Relaxed surfaces of HOCd5S5ZnCl (P21/m)

Miller indices refer to the conventional cell with roughly a = 4.1 Å, b = 4.0 Å, c = 36.3 Å, beta = 92.5°. A slab's termination, or an adsorbate's site, needn't be the most stable one. Unless it was free, the lattice is the bulk crystal's, which may come from another functional.

A (001) slab (10 Cd, 2 Cl, 2 H, 2 O, 10 S and 2 Zn atoms), relaxed in r2SCAN+rVV10:
28
Lattice="4.0246 0 0 0 4.0585 0 0 0 48.8802" pbc="T T F"
Cl 3.018 3.788 6.938
Cd 3.018 1.759 8.392
S 1.006 1.758 9.903
Cd 1.006 3.787 11.406
S 3.018 3.785 12.931
Zn 3.018 1.755 14.145
S 1.006 1.754 15.375
Cd 1.006 3.784 16.88
S 3.018 3.769 18.402
Cd 3.018 1.733 19.904
S 1.006 1.8 21.426
Cd 1.006 3.876 22.944
H 3.018 2.268 23.745
O 3.018 3.229 23.844
O 1.006 0.83 25.036
H 1.006 1.79 25.135
Cd 3.018 0.182 25.936
S 3.018 2.259 27.454
Cd 1.006 2.325 28.976
S 1.006 0.289 30.478
Cd 3.018 0.274 32
S 3.018 2.304 33.506
Zn 1.006 2.303 34.735
S 1.006 0.274 35.949
Cd 3.018 0.272 37.475
S 3.018 2.301 38.977
Cd 1.006 2.299 40.488
Cl 1.006 0.27 41.942

A (001) slab (20 Cd, 4 Cl, 4 H, 4 O, 20 S and 4 Zn atoms), relaxed in r2SCAN+rVV10 with the first 32 atoms held:
56
Lattice="4.0246 0 0 0 4.0585 0 0 0 85.4538" pbc="T T F"
H 3.018 2.292 23.73
O 3.018 3.247 23.827
O 1.006 0.812 25.053
H 1.006 1.766 25.15
Cd 3.018 0.176 25.932
S 3.018 2.256 27.428
Cd 1.006 2.324 28.925
S 1.006 0.289 30.401
Cd 3.018 0.282 31.897
S 3.018 2.312 33.375
Zn 1.006 2.313 34.599
S 1.006 0.283 35.807
Cd 3.018 0.283 37.305
S 3.018 2.312 38.783
Cd 1.006 2.311 40.274
Cl 1.006 0.282 41.69
Cl 3.018 2.309 43.764
Cd 3.018 0.28 45.18
S 1.006 0.279 46.67
Cd 1.006 2.308 48.149
S 3.018 2.308 49.647
Zn 3.018 0.279 50.855
S 1.006 0.279 52.079
Cd 1.006 2.309 53.557
S 3.018 2.302 55.053
Cd 3.018 0.267 56.529
S 1.006 0.336 58.026
Cd 1.006 2.415 59.522
H 3.018 0.825 60.304
O 3.018 1.78 60.401
O 1.006 3.403 61.627
H 1.006 0.299 61.724
Cl 3.018 3.777 6.915
Cd 3.018 1.748 8.37
S 1.006 1.748 9.883
Cd 1.006 3.777 11.389
S 3.018 3.776 12.916
Zn 3.018 1.747 14.132
S 1.006 1.748 15.364
Cd 1.006 3.779 16.871
S 3.018 3.767 18.395
Cd 3.018 1.733 19.899
S 1.006 1.805 21.421
Cd 1.006 3.885 22.938
Cd 3.018 2.765 62.515
S 3.018 0.787 64.033
Cd 1.006 0.859 65.555
S 1.006 2.882 67.059
Cd 3.018 2.871 68.583
S 3.018 0.843 70.09
Zn 1.006 0.844 71.322
S 1.006 2.874 72.538
Cd 3.018 2.873 74.065
S 3.018 0.844 75.571
Cd 1.006 0.843 77.084
Cl 1.006 2.872 78.539
